Relaxed structures from a DFT study of interstitial H near the interface of pseudomorphic Al0.25Ga0.75N on GaN(0001)

They can include metastable forms and reference structures, such as a clean host or a free molecule. Learned potentials proposed many of the starting structures, and made any amorphous part.

A periodic cell (Al20Ga140HN160, charge +1), relaxed in r2SCAN:
321
Lattice="12.7344 0 0 0 11.0283 0 0 0 25.7721" pbc="T T T"
N 6.395 7.363 0.641
N 12.707 7.363 0.641
N 3.184 1.834 0.661
N 6.374 1.839 0.705
N 9.551 1.839 0.663
N 12.727 1.839 0.705
N 1.584 4.564 0.685
N 4.783 4.564 0.685
N 7.959 4.596 0.707
N 11.143 4.596 0.707
N 9.551 7.357 0.705
N 1.57 10.127 0.685
N 4.797 10.127 0.685
N 7.964 10.109 0.707
N 11.138 10.109 0.707
N 3.184 7.354 0.794
Ga 1.506 6.389 1.243
Ga 4.861 6.389 1.243
Ga 1.588 0.936 1.331
Ga 4.779 0.936 1.331
Ga 7.969 0.92 1.333
Ga 11.133 0.92 1.333
Ga 3.184 3.663 1.327
Ga 6.38 3.665 1.344
Ga 9.551 3.668 1.333
Ga 12.721 3.665 1.344
Ga 7.969 6.434 1.333
Ga 11.132 6.434 1.333
Ga 6.376 9.19 1.328
Ga 9.551 9.191 1.344
Ga 12.725 9.19 1.328
Ga 3.184 9.284 1.257
N 1.552 6.412 3.233
N 4.815 6.412 3.233
Ga 3.184 7.347 3.209
N 3.183 9.229 3.244
N 1.594 0.918 3.29
N 4.773 0.918 3.29
N 7.96 0.919 3.29
N 11.141 0.919 3.29
N 0.001 3.676 3.297
N 3.183 3.677 3.285
N 6.365 3.676 3.297
N 9.551 3.674 3.29
N 7.955 6.435 3.29
N 11.146 6.435 3.29
N 0.003 9.187 3.286
N 6.364 9.187 3.286
N 9.551 9.19 3.297
Ga 3.184 1.836 3.934
Ga 6.37 1.836 3.931
Ga 9.551 1.838 3.934
Ga 12.731 1.836 3.931
Ga 1.594 4.585 3.932
Ga 4.773 4.585 3.932
Ga 7.961 4.595 3.931
Ga 11.14 4.595 3.931
Ga 6.374 7.359 3.936
Ga 9.551 7.353 3.931
Ga 12.727 7.359 3.936
Ga 1.582 10.112 3.933
Ga 4.785 10.112 3.933
Ga 7.961 10.111 3.931
Ga 11.141 10.111 3.931
H 3.184 7.372 5.133
N -0.001 1.838 5.884
N 3.184 1.843 5.887
N 6.368 1.838 5.884
N 9.551 1.837 5.886
N 1.592 4.601 5.885
N 4.775 4.601 5.885
N 7.959 4.596 5.885
N 11.143 4.596 5.885
N 0.005 7.351 5.886
N 6.363 7.351 5.886
N 9.551 7.354 5.884
N 1.596 10.109 5.886
N 4.771 10.109 5.886
N 7.955 10.107 5.885
N 11.146 10.107 5.885
N 3.184 7.356 6.141
Ga 1.588 0.927 6.53
Ga 4.779 0.927 6.53
Ga 7.96 0.918 6.528
Ga 11.141 0.918 6.528
Ga 3.184 3.679 6.535
Ga 6.373 3.672 6.529
Ga 9.551 3.675 6.528
Ga 12.729 3.672 6.529
Ga 7.966 6.433 6.529
Ga 11.136 6.433 6.529
Ga 0 9.192 6.535
Ga 6.367 9.192 6.535
Ga 9.551 9.192 6.528
Ga 1.537 6.402 6.59
Ga 4.83 6.402 6.591
Ga 3.184 9.258 6.596
N 1.591 0.92 8.48
N 4.776 0.92 8.48
N 7.959 0.919 8.479
N 11.143 0.919 8.479
N 0.001 3.677 8.482
N 3.184 3.679 8.484
N 6.367 3.677 8.482
N 9.551 3.678 8.479
N 1.582 6.428 8.519
N 4.785 6.428 8.519
N 7.959 6.435 8.479
N 11.143 6.435 8.479
N 0.002 9.19 8.484
N 3.184 9.204 8.524
N 6.365 9.19 8.484
N 9.551 9.191 8.481
Ga 3.184 1.838 9.124
Ga 6.37 1.838 9.124
Ga 9.551 1.839 9.119
Ga 12.732 1.838 9.124
Ga 1.591 4.586 9.143
Ga 4.777 4.586 9.143
Ga 7.961 4.597 9.123
Ga 11.141 4.597 9.123
Ga 3.184 7.352 9.143
Ga 6.377 7.356 9.14
Ga 9.551 7.352 9.124
Ga 12.725 7.356 9.14
Ga 1.582 10.118 9.144
Ga 4.785 10.118 9.144
Ga 7.96 10.111 9.124
Ga 11.142 10.111 9.124
N 0 1.836 11.076
N 3.184 1.838 11.072
N 6.368 1.836 11.076
N 9.551 1.839 11.068
N 1.594 4.594 11.088
N 4.773 4.594 11.088
N 7.961 4.598 11.075
N 11.141 4.598 11.075
N 3.184 7.35 11.088
N 6.37 7.355 11.082
N 9.551 7.35 11.075
N 12.732 7.355 11.082
N 1.586 10.113 11.089
N 4.781 10.113 11.089
N 7.957 10.111 11.075
N 11.145 10.111 11.075
Ga 1.592 0.924 11.724
Ga 4.775 0.924 11.724
Ga 7.961 0.921 11.717
Ga 11.14 0.921 11.717
Ga 3.184 3.672 11.727
Ga 6.37 3.675 11.711
Ga 9.551 3.675 11.716
Ga 12.731 3.675 11.711
Ga 1.589 6.434 11.725
Ga 4.779 6.434 11.725
Ga 7.96 6.434 11.723
Ga 11.142 6.434 11.723
Ga 3.184 9.193 11.714
Ga 6.371 9.191 11.727
Ga 9.551 9.191 11.707
Ga 12.731 9.191 11.727
N 1.623 0.939 13.679
N 4.744 0.939 13.679
N 7.99 0.938 13.674
N 11.111 0.937 13.674
N 3.183 3.64 13.681
N 9.551 3.641 13.673
N 6.368 3.676 13.654
N 12.733 3.676 13.654
N 1.56 6.451 13.68
N 4.807 6.452 13.68
N 7.929 6.451 13.678
N 11.173 6.451 13.678
N -0.001 9.155 13.681
N 3.183 9.191 13.657
N 6.368 9.155 13.681
N 9.55 9.191 13.651
Ga -0.001 1.839 14.294
Al 3.184 1.839 14.285
Ga 6.368 1.839 14.294
Al 9.551 1.839 14.278
Ga 1.591 4.595 14.296
Ga 4.776 4.595 14.296
Ga 7.96 4.595 14.294
Ga 11.142 4.595 14.294
Al -0.001 7.353 14.283
Ga 3.184 7.353 14.296
Al 6.368 7.353 14.283
Ga 9.551 7.354 14.294
Ga 1.592 10.11 14.296
Ga 4.775 10.11 14.296
Ga 7.96 10.11 14.294
Ga 11.141 10.11 14.294
N 3.184 1.839 16.177
N 9.551 1.839 16.17
N 0 1.874 16.248
N 6.367 1.874 16.248
N 7.928 4.578 16.248
N 11.173 4.578 16.248
N 0 7.353 16.175
N 6.367 7.353 16.175
N 9.551 7.389 16.248
N 7.99 10.092 16.248
N 11.111 10.092 16.248
N 1.561 4.578 16.25
N 4.806 4.578 16.25
N 3.184 7.388 16.251
N 1.623 10.092 16.25
N 4.744 10.091 16.25
Ga 7.966 0.923 16.849
Ga 11.136 0.923 16.849
Al 0 3.677 16.846
Al 6.367 3.677 16.846
Ga 9.551 3.669 16.849
Al 3.183 9.191 16.849
Al 9.551 9.191 16.845
Ga 1.597 0.923 16.851
Ga 4.77 0.923 16.851
Ga 3.183 3.67 16.852
Ga 1.586 6.437 16.852
Ga 4.781 6.438 16.852
Ga 7.953 6.437 16.85
Ga 11.149 6.437 16.85
Ga 0 9.184 16.852
Ga 6.367 9.184 16.852
N 0 3.677 18.738
N 6.366 3.677 18.738
N 3.183 9.19 18.741
N 9.55 9.191 18.736
N 1.624 0.938 18.808
N 4.743 0.937 18.808
N 7.992 0.939 18.805
N 11.109 0.939 18.805
N 3.183 3.64 18.81
N 9.55 3.638 18.805
N 1.559 6.453 18.81
N 4.808 6.453 18.81
N 7.925 6.453 18.808
N 11.176 6.453 18.808
N 0 9.152 18.81
N 6.367 9.152 18.81
Al 3.184 1.838 19.404
Ga 6.368 1.844 19.405
Al 9.551 1.839 19.406
Ga 12.733 1.844 19.405
Ga 1.585 4.593 19.408
Ga 4.782 4.593 19.408
Ga 7.954 4.592 19.405
Ga 11.147 4.592 19.405
Al 0 7.352 19.408
Ga 3.184 7.359 19.411
Al 6.367 7.352 19.408
Ga 9.551 7.36 19.404
Ga 1.598 10.106 19.409
Ga 4.769 10.106 19.409
Ga 7.966 10.107 19.405
Ga 11.136 10.107 19.405
N 3.184 1.838 21.293
N 9.551 1.838 21.296
N 0.001 7.351 21.301
N 6.366 7.351 21.301
N 6.369 1.876 21.364
N 12.733 1.876 21.364
N 1.558 4.578 21.371
N 4.809 4.578 21.372
N 7.928 4.575 21.364
N 11.173 4.576 21.364
N 3.184 7.39 21.376
N 9.551 7.392 21.364
N 1.626 10.09 21.372
N 4.741 10.09 21.372
N 7.993 10.092 21.364
N 11.108 10.092 21.364
Ga 1.597 0.927 21.959
Ga 4.77 0.927 21.959
Ga 7.967 0.923 21.964
Ga 11.135 0.923 21.964
Ga 3.183 3.666 21.957
Al 6.372 3.675 21.962
Ga 9.55 3.668 21.965
Al 12.73 3.675 21.962
Ga 1.586 6.438 21.969
Ga 4.781 6.438 21.97
Ga 7.956 6.434 21.96
Ga 11.145 6.435 21.96
Al 3.183 9.19 21.973
Ga 6.371 9.185 21.958
Al 9.55 9.191 21.965
Ga 12.73 9.185 21.958
N 1.625 0.945 23.919
N 4.742 0.945 23.919
N 7.996 0.939 23.924
N 11.106 0.939 23.924
N 3.183 3.63 23.916
N 9.55 3.635 23.925
N 6.374 3.674 23.856
N 12.727 3.674 23.856
N 1.559 6.454 23.945
N 4.808 6.454 23.945
N 7.929 6.45 23.918
N 11.173 6.45 23.918
N 3.183 9.187 23.88
N 6.373 9.153 23.916
N 9.55 9.19 23.861
N 12.728 9.153 23.916
Al 3.184 1.835 24.529
Ga 6.372 1.842 24.52
Al 9.551 1.839 24.533
Ga 12.729 1.842 24.52
Ga 1.585 4.575 24.501
Ga 4.782 4.575 24.501
Ga 7.958 4.593 24.522
Ga 11.143 4.593 24.522
Ga 3.184 7.356 24.531
Al 6.382 7.358 24.514
Ga 9.551 7.357 24.52
Al 12.719 7.358 24.514
Ga 1.58 10.117 24.501
Ga 4.787 10.117 24.501
Ga 7.967 10.11 24.522
Ga 11.134 10.11 24.522

A periodic cell (Al20Ga140HN160, charge +1), relaxed in r2SCAN:
321
Lattice="12.7344 0 0 0 11.0283 0 0 0 25.7721" pbc="T T T"
N 3.175 1.837 0.66
N 6.365 1.836 0.706
N 9.556 1.837 0.66
N 12.733 1.841 0.708
N 1.587 4.596 0.707
N 4.77 4.565 0.685
N 7.961 4.565 0.685
N 11.144 4.596 0.707
N 3.155 7.365 0.685
N 6.365 7.352 0.734
N 9.576 7.365 0.685
N 12.732 7.355 0.66
N 1.589 10.109 0.706
N 4.749 10.127 0.685
N 7.982 10.127 0.685
N 11.142 10.109 0.706
Ga 4.699 6.39 1.242
Ga 8.031 6.39 1.242
Ga 6.365 9.277 1.242
Ga 1.59 0.921 1.332
Ga 4.76 0.936 1.331
Ga 7.971 0.936 1.331
Ga 11.14 0.921 1.332
Ga 3.168 3.66 1.331
Ga 6.365 3.669 1.338
Ga 9.562 3.66 1.331
Ga 12.732 3.675 1.344
Ga 1.571 6.435 1.331
Ga 11.16 6.435 1.331
Ga 3.173 9.195 1.338
Ga 9.558 9.195 1.338
Ga 12.732 9.186 1.332
N 4.74 6.414 3.234
N 7.99 6.414 3.234
Ga 6.365 7.353 3.23
N 6.365 9.23 3.234
N 1.592 0.92 3.289
N 4.772 0.92 3.289
N 7.959 0.92 3.289
N 11.138 0.92 3.289
N 3.183 3.676 3.289
N 6.365 3.679 3.292
N 9.547 3.676 3.289
N 12.732 3.677 3.297
N 1.59 6.436 3.289
N 11.14 6.436 3.289
N 3.185 9.189 3.293
N 9.546 9.189 3.293
N 12.732 9.188 3.289
Ga 3.179 1.838 3.934
Ga 6.365 1.836 3.93
Ga 9.552 1.838 3.934
Ga 12.732 1.838 3.93
Ga 1.589 4.595 3.931
Ga 4.774 4.585 3.932
Ga 7.957 4.585 3.932
Ga 11.141 4.595 3.931
Ga 3.174 7.359 3.932
Ga 9.557 7.359 3.932
Ga 12.732 7.354 3.934
Ga 1.586 10.112 3.93
Ga 4.764 10.114 3.932
Ga 7.967 10.114 3.932
Ga 11.144 10.112 3.93
H 6.366 7.352 5.137
N 3.181 1.838 5.885
N 6.365 1.842 5.885
N 9.55 1.838 5.885
N 12.733 1.837 5.884
N 1.591 4.596 5.885
N 4.773 4.6 5.885
N 7.958 4.6 5.885
N 11.14 4.596 5.885
N 3.187 7.35 5.885
N 9.544 7.35 5.885
N 12.733 7.354 5.885
N 1.593 10.107 5.884
N 4.779 10.108 5.884
N 7.952 10.109 5.885
N 11.138 10.107 5.884
N 6.365 7.353 6.146
Ga 1.588 0.918 6.527
Ga 4.771 0.927 6.529
Ga 7.96 0.927 6.53
Ga 11.143 0.918 6.527
Ga 3.176 3.672 6.529
Ga 6.365 3.678 6.535
Ga 9.555 3.672 6.529
Ga 12.732 3.674 6.527
Ga 1.583 6.432 6.529
Ga 11.147 6.432 6.529
Ga 3.181 9.191 6.534
Ga 9.549 9.191 6.534
Ga 12.732 9.192 6.528
Ga 4.716 6.401 6.593
Ga 8.014 6.401 6.593
Ga 6.365 9.257 6.593
N 1.59 0.919 8.478
N 4.773 0.919 8.48
N 7.957 0.919 8.48
N 11.141 0.919 8.478
N 3.182 3.676 8.479
N 6.365 3.678 8.486
N 9.548 3.676 8.479
N 12.732 3.677 8.48
N 1.59 6.435 8.479
N 4.763 6.427 8.52
N 7.967 6.427 8.52
N 11.14 6.435 8.479
N 3.184 9.19 8.486
N 6.365 9.203 8.52
N 9.547 9.19 8.486
N 12.732 9.191 8.478
Ga 3.179 1.838 9.121
Ga 6.365 1.836 9.126
Ga 9.551 1.838 9.121
Ga 12.733 1.837 9.121
Ga 1.59 4.596 9.123
Ga 4.77 4.585 9.143
Ga 7.961 4.585 9.143
Ga 11.14 4.596 9.123
Ga 3.172 7.355 9.143
Ga 6.365 7.353 9.141
Ga 9.559 7.355 9.143
Ga 12.733 7.353 9.121
Ga 1.587 10.111 9.123
Ga 4.766 10.117 9.143
Ga 7.964 10.117 9.143
Ga 11.143 10.111 9.123
N 3.182 1.839 11.07
N 6.365 1.835 11.077
N 9.55 1.839 11.07
N 12.733 1.836 11.073
N 1.593 4.597 11.075
N 4.771 4.593 11.088
N 7.96 4.593 11.088
N 11.138 4.597 11.075
N 3.179 7.352 11.088
N 6.365 7.353 11.083
N 9.552 7.352 11.088
N 12.733 7.352 11.07
N 1.587 10.111 11.075
N 4.773 10.113 11.088
N 7.958 10.113 11.088
N 11.143 10.111 11.075
Ga 1.591 0.92 11.717
Ga 4.771 0.923 11.724
Ga 7.96 0.923 11.724
Ga 11.14 0.92 11.717
Ga 3.179 3.673 11.723
Ga 6.365 3.673 11.717
Ga 9.552 3.673 11.723
Ga 12.732 3.676 11.705
Ga 1.586 6.433 11.723
Ga 4.773 6.434 11.726
Ga 7.957 6.434 11.726
Ga 11.145 6.433 11.723
Ga 3.178 9.193 11.716
Ga 6.365 9.191 11.726
Ga 9.552 9.193 11.716
Ga 12.732 9.189 11.718
N 12.732 3.676 13.649
N 1.621 0.937 13.674
N 4.742 0.938 13.678
N 7.988 0.939 13.678
N 11.11 0.937 13.674
N 3.18 3.64 13.678
N 9.55 3.64 13.678
N 6.365 3.676 13.658
N 1.558 6.451 13.677
N 4.804 6.451 13.68
N 7.926 6.451 13.68
N 11.172 6.451 13.677
N 3.181 9.191 13.657
N 6.365 9.155 13.68
N 9.549 9.191 13.657
N 12.732 9.155 13.675
Al 3.181 1.838 14.282
Ga 6.365 1.839 14.298
Al 9.55 1.838 14.282
Ga 12.733 1.839 14.29
Ga 1.589 4.595 14.294
Ga 4.773 4.595 14.296
Ga 7.958 4.595 14.296
Ga 11.142 4.595 14.294
Ga 3.181 7.353 14.296
Al 6.365 7.353 14.284
Ga 9.55 7.353 14.296
Al 12.733 7.353 14.281
Ga 1.589 10.11 14.294
Ga 4.773 10.11 14.296
Ga 7.958 10.11 14.296
Ga 11.141 10.11 14.294
N 3.182 1.838 16.173
N 9.549 1.838 16.173
N 12.733 1.874 16.245
N 1.559 4.577 16.248
N 4.804 4.578 16.25
N 7.926 4.578 16.25
N 11.172 4.578 16.248
N 3.182 7.388 16.25
N 6.365 7.353 16.175
N 9.549 7.388 16.25
N 12.733 7.353 16.173
N 1.621 10.092 16.248
N 4.743 10.091 16.25
N 7.988 10.092 16.25
N 11.11 10.092 16.248
N 6.365 1.874 16.251
Ga 1.595 0.923 16.849
Ga 11.135 0.923 16.849
Al 6.365 3.677 16.848
Al 12.732 3.676 16.845
Al 3.181 9.191 16.848
Al 9.549 9.191 16.848
Ga 12.732 9.184 16.849
Ga 4.767 0.922 16.851
Ga 7.964 0.923 16.851
Ga 3.181 3.67 16.85
Ga 9.549 3.67 16.85
Ga 1.584 6.437 16.85
Ga 4.78 6.437 16.852
Ga 7.951 6.437 16.852
Ga 11.147 6.437 16.85
Ga 6.365 9.183 16.852
N 6.365 3.678 18.74
N 12.732 3.676 18.735
N 3.182 9.19 18.74
N 9.548 9.19 18.74
N 1.622 0.939 18.805
N 4.74 0.937 18.808
N 7.99 0.938 18.808
N 11.108 0.939 18.805
N 3.182 3.639 18.807
N 9.548 3.639 18.807
N 1.557 6.453 18.807
N 4.807 6.453 18.81
N 7.923 6.453 18.81
N 11.173 6.453 18.807
N 6.365 9.152 18.81
N 12.732 9.153 18.805
Al 3.181 1.838 19.404
Ga 6.365 1.845 19.404
Al 9.55 1.838 19.404
Ga 12.733 1.845 19.406
Ga 1.583 4.592 19.405
Ga 4.778 4.593 19.409
Ga 7.952 4.593 19.409
Ga 11.147 4.592 19.405
Ga 3.182 7.358 19.408
Al 6.365 7.353 19.41
Ga 9.549 7.358 19.408
Al 12.732 7.353 19.404
Ga 1.594 10.107 19.405
Ga 4.769 10.106 19.409
Ga 7.962 10.106 19.409
Ga 11.136 10.107 19.405
N 3.18 1.838 21.294
N 9.551 1.838 21.294
N 6.365 7.353 21.305
N 12.733 7.354 21.294
N 6.365 1.876 21.362
N 12.733 1.876 21.366
N 1.555 4.575 21.363
N 4.805 4.579 21.371
N 7.926 4.578 21.371
N 11.175 4.576 21.363
N 3.183 7.389 21.371
N 9.548 7.389 21.371
N 1.621 10.092 21.363
N 4.742 10.09 21.371
N 7.988 10.09 21.371
N 11.11 10.091 21.363
Ga 1.595 0.923 21.964
Ga 4.766 0.927 21.959
Ga 7.964 0.927 21.959
Ga 11.136 0.923 21.964
Ga 3.177 3.668 21.959
Al 6.365 3.674 21.959
Ga 9.553 3.668 21.959
Al 12.732 3.675 21.966
Ga 1.58 6.435 21.959
Ga 4.78 6.438 21.971
Ga 7.95 6.438 21.97
Ga 11.15 6.435 21.959
Al 3.178 9.192 21.96
Ga 6.365 9.182 21.971
Al 9.552 9.192 21.96
Ga 12.732 9.184 21.963
N 1.623 0.939 23.924
N 4.737 0.946 23.919
N 7.994 0.946 23.919
N 11.108 0.939 23.924
N 3.175 3.634 23.919
N 9.555 3.634 23.919
N 6.365 3.67 23.854
N 12.732 3.676 23.862
N 1.55 6.45 23.918
N 4.81 6.455 23.944
N 7.921 6.455 23.944
N 11.18 6.451 23.918
N 6.365 9.149 23.944
N 12.732 9.149 23.924
N 3.175 9.194 23.854
N 9.555 9.194 23.854
Al 3.177 1.838 24.529
Ga 6.365 1.839 24.519
Al 9.554 1.838 24.529
Ga 12.733 1.843 24.523
Ga 1.583 4.593 24.521
Ga 4.774 4.577 24.5
Ga 7.957 4.577 24.5
Ga 11.147 4.593 24.521
Ga 3.166 7.363 24.501
Al 6.365 7.353 24.547
Ga 9.565 7.363 24.501
Al 12.732 7.353 24.529
Ga 1.588 10.11 24.521
Ga 4.756 10.117 24.5
Ga 7.975 10.117 24.5
Ga 11.142 10.11 24.521

A periodic cell (Al20Ga140HN160, net moment 1 μB), relaxed in r2SCAN:
321
Lattice="12.7344 0 0 0 11.0283 0 0 0 25.7721" pbc="T T T"
N 3.182 1.837 0.667
N 6.366 1.839 0.712
N 9.55 1.84 0.667
N 12.732 1.842 0.712
N 1.589 4.595 0.713
N 4.776 4.588 0.705
N 7.955 4.595 0.713
N 11.143 4.596 0.713
N -0.001 7.353 0.667
N 3.181 7.354 0.706
N 6.366 7.352 0.661
N 9.549 7.354 0.713
N 1.587 10.112 0.705
N 4.772 10.109 0.706
N 7.964 10.111 0.705
N 11.139 10.11 0.712
Ga 1.594 0.923 1.337
Ga 4.769 0.92 1.338
Ga 7.963 0.923 1.337
Ga 11.136 0.923 1.337
Ga 3.182 3.669 1.337
Ga 6.365 3.675 1.349
Ga 9.549 3.672 1.338
Ga 12.733 3.678 1.35
Ga 1.586 6.437 1.338
Ga 4.779 6.431 1.323
Ga 7.951 6.437 1.338
Ga 11.146 6.437 1.338
Ga 3.178 9.193 1.335
Ga 6.37 9.187 1.323
Ga 9.55 9.191 1.348
Ga 12.732 9.185 1.337
N 1.588 0.924 3.293
N 4.772 0.916 3.296
N 7.963 0.923 3.293
N 11.139 0.922 3.294
N 3.18 3.669 3.294
N 6.368 3.671 3.301
N 9.549 3.677 3.295
N 12.732 3.679 3.302
N 1.591 6.436 3.295
N 4.776 6.409 3.271
N 7.953 6.436 3.296
N 11.143 6.436 3.295
N 3.16 9.203 3.278
N 6.387 9.201 3.271
N 9.553 9.191 3.301
N 12.729 9.188 3.293
Ga 3.181 1.835 3.935
Ga 6.366 1.834 3.932
Ga 9.55 1.841 3.935
Ga 12.731 1.84 3.932
Ga 1.592 4.597 3.932
Ga 4.773 4.586 3.929
Ga 7.957 4.597 3.932
Ga 11.14 4.598 3.932
Ga -0.001 7.353 3.935
Ga 3.19 7.356 3.928
Ga 6.357 7.357 3.931
Ga 9.548 7.352 3.932
Ga 1.581 10.114 3.929
Ga 4.774 10.1 3.928
Ga 7.964 10.114 3.929
Ga 11.142 10.111 3.932
H 4.775 8.271 4.777
N 3.18 1.842 5.891
N 6.368 1.842 5.889
N 9.55 1.837 5.89
N 12.732 1.837 5.888
N 1.587 4.593 5.888
N 4.774 4.595 5.887
N 7.961 4.593 5.888
N 11.141 4.595 5.889
N 3.165 7.342 5.907
N 6.383 7.343 5.909
N 9.553 7.352 5.888
N 12.729 7.353 5.89
N 1.589 10.11 5.887
N 4.774 10.13 5.907
N 7.958 10.11 5.887
N 11.141 10.109 5.888
Ga 1.589 0.92 6.526
Ga 4.774 0.937 6.534
Ga 7.957 0.92 6.526
Ga 11.141 0.918 6.525
Ga 3.18 3.68 6.526
Ga 6.368 3.679 6.526
Ga 9.551 3.674 6.526
Ga 12.731 3.673 6.526
Ga 1.576 6.425 6.534
Ga 4.773 6.428 6.534
Ga 7.972 6.425 6.534
Ga 11.14 6.433 6.526
Ga 3.177 9.194 6.534
Ga 6.37 9.194 6.534
Ga 9.55 9.19 6.525
Ga 12.732 9.191 6.526
N 1.59 0.919 8.481
N 4.774 0.924 8.487
N 7.957 0.919 8.481
N 11.141 0.918 8.48
N 3.181 3.678 8.481
N 6.366 3.678 8.483
N 9.55 3.676 8.481
N 12.732 3.675 8.483
N 1.587 6.431 8.487
N 4.773 6.433 8.486
N 7.961 6.431 8.487
N 11.141 6.433 8.481
N 3.181 9.191 8.488
N 6.367 9.191 8.486
N 9.549 9.19 8.483
N 12.733 9.191 8.481
Ga 3.18 1.84 9.119
Ga 6.367 1.839 9.121
Ga 9.55 1.838 9.116
Ga 12.732 1.836 9.118
Ga 1.59 4.594 9.121
Ga 4.773 4.595 9.121
Ga 7.96 4.594 9.121
Ga 11.14 4.596 9.119
Ga 3.18 7.35 9.12
Ga 6.367 7.352 9.117
Ga 9.551 7.352 9.121
Ga 12.731 7.353 9.119
Ga 1.588 10.111 9.121
Ga 4.775 10.113 9.12
Ga 7.958 10.111 9.121
Ga 11.142 10.11 9.118
N 3.181 1.839 11.071
N 6.367 1.836 11.076
N 9.55 1.838 11.069
N 12.733 1.836 11.074
N 1.592 4.596 11.076
N 4.772 4.596 11.076
N 7.96 4.596 11.076
N 11.139 4.597 11.075
N 3.182 7.35 11.075
N 6.366 7.352 11.07
N 9.55 7.35 11.076
N 12.732 7.353 11.071
N 1.587 10.111 11.075
N 4.776 10.111 11.075
N 7.956 10.111 11.076
N 11.143 10.111 11.074
Ga 1.591 0.92 11.714
Ga 4.772 0.921 11.713
Ga 7.96 0.92 11.714
Ga 11.139 0.92 11.713
Ga 3.182 3.675 11.715
Ga 6.366 3.676 11.704
Ga 9.55 3.674 11.714
Ga 12.732 3.676 11.703
Ga 1.588 6.434 11.714
Ga 4.775 6.435 11.713
Ga 7.956 6.434 11.714
Ga 11.143 6.434 11.715
Ga 3.182 9.191 11.702
Ga 6.366 9.189 11.713
Ga 9.55 9.191 11.703
Ga 12.732 9.189 11.714
N 12.732 3.676 13.649
N 3.182 9.191 13.649
N 9.549 9.191 13.65
N 1.621 0.938 13.673
N 4.743 0.937 13.673
N 7.989 0.938 13.673
N 11.11 0.937 13.672
N 3.182 3.641 13.674
N 9.549 3.64 13.673
N 6.365 3.677 13.65
N 1.559 6.451 13.673
N 4.805 6.452 13.673
N 7.926 6.451 13.673
N 11.172 6.451 13.673
N 6.366 9.155 13.673
N 12.732 9.155 13.673
Al 3.182 1.838 14.277
Ga 6.366 1.839 14.289
Al 9.55 1.838 14.277
Ga 12.733 1.839 14.289
Ga 1.59 4.595 14.289
Ga 4.774 4.596 14.29
Ga 7.957 4.595 14.289
Ga 11.141 4.595 14.29
Ga 3.182 7.353 14.289
Al 6.366 7.353 14.276
Ga 9.549 7.353 14.289
Al 12.733 7.353 14.277
Ga 1.591 10.11 14.289
Ga 4.774 10.109 14.289
Ga 7.958 10.11 14.289
Ga 11.141 10.11 14.29
N 3.182 1.838 16.17
N 9.55 1.838 16.17
N 6.366 1.874 16.245
N 12.733 1.874 16.245
N 1.559 4.577 16.245
N 4.805 4.578 16.245
N 7.927 4.577 16.245
N 11.172 4.578 16.245
N 3.182 7.388 16.245
N 6.366 7.353 16.17
N 9.549 7.388 16.245
N 12.733 7.353 16.17
N 1.621 10.092 16.245
N 4.743 10.092 16.245
N 7.988 10.092 16.245
N 11.11 10.092 16.245
Ga 1.596 0.923 16.849
Ga 4.768 0.923 16.849
Ga 7.964 0.923 16.849
Ga 11.135 0.923 16.849
Ga 3.182 3.669 16.849
Al 6.366 3.676 16.845
Ga 9.549 3.669 16.849
Al 12.733 3.676 16.845
Ga 1.584 6.437 16.849
Ga 4.78 6.437 16.849
Ga 7.951 6.437 16.849
Ga 11.147 6.437 16.849
Al 3.182 9.191 16.845
Ga 6.365 9.184 16.849
Al 9.549 9.191 16.845
Ga 12.733 9.184 16.849
N 6.365 3.677 18.736
N 12.732 3.676 18.736
N 3.182 9.191 18.736
N 9.549 9.191 18.736
N 1.623 0.939 18.805
N 4.741 0.938 18.805
N 7.991 0.939 18.805
N 11.108 0.939 18.806
N 3.182 3.638 18.805
N 9.549 3.638 18.806
N 1.557 6.452 18.805
N 4.807 6.453 18.805
N 7.924 6.452 18.805
N 11.174 6.453 18.805
N 6.365 9.152 18.805
N 12.732 9.152 18.805
Al 3.182 1.838 19.409
Ga 6.366 1.845 19.41
Al 9.549 1.839 19.409
Ga 12.733 1.845 19.411
Ga 1.584 4.592 19.41
Ga 4.779 4.592 19.41
Ga 7.952 4.592 19.41
Ga 11.147 4.592 19.411
Ga 3.182 7.359 19.41
Al 6.366 7.353 19.409
Ga 9.549 7.359 19.41
Al 12.733 7.353 19.409
Ga 1.596 10.107 19.41
Ga 4.768 10.106 19.41
Ga 7.963 10.107 19.41
Ga 11.135 10.107 19.41
N 3.182 1.838 21.297
N 9.55 1.839 21.298
N 6.366 7.352 21.297
N 12.732 7.352 21.297
N 6.366 1.877 21.367
N 12.732 1.877 21.368
N 1.557 4.576 21.367
N 4.807 4.576 21.367
N 7.925 4.576 21.367
N 11.174 4.577 21.368
N 3.182 7.39 21.367
N 9.55 7.391 21.367
N 1.623 10.091 21.367
N 4.741 10.091 21.367
N 7.991 10.091 21.367
N 11.108 10.091 21.367
Ga 1.596 0.924 21.971
Ga 4.767 0.924 21.971
Ga 7.964 0.924 21.971
Ga 11.134 0.923 21.972
Ga 3.181 3.669 21.971
Al 6.366 3.676 21.972
Ga 9.549 3.669 21.973
Al 12.732 3.677 21.973
Ga 1.583 6.437 21.971
Ga 4.78 6.437 21.971
Ga 7.951 6.437 21.971
Ga 11.147 6.438 21.973
Al 3.182 9.191 21.971
Ga 6.366 9.183 21.971
Al 9.55 9.19 21.972
Ga 12.732 9.183 21.971
N 1.624 0.941 23.927
N 4.739 0.941 23.927
N 7.993 0.941 23.927
N 11.106 0.94 23.928
N 3.18 3.635 23.927
N 9.549 3.637 23.929
N 6.367 3.676 23.864
N 12.732 3.677 23.866
N 1.554 6.453 23.927
N 4.809 6.453 23.926
N 7.923 6.453 23.927
N 11.176 6.454 23.929
N 12.731 9.15 23.927
N 3.181 9.191 23.863
N 6.366 9.151 23.926
N 9.55 9.19 23.864
Al 3.182 1.838 24.54
Ga 6.366 1.842 24.531
Al 9.549 1.839 24.541
Ga 12.732 1.843 24.532
Ga 1.586 4.593 24.532
Ga 4.777 4.591 24.527
Ga 7.954 4.593 24.532
Ga 11.145 4.594 24.532
Ga 3.181 7.356 24.527
Al 6.366 7.352 24.536
Ga 9.549 7.357 24.532
Al 12.733 7.353 24.541
Ga 1.592 10.109 24.527
Ga 4.77 10.108 24.527
Ga 7.963 10.109 24.527
Ga 11.137 10.108 24.531
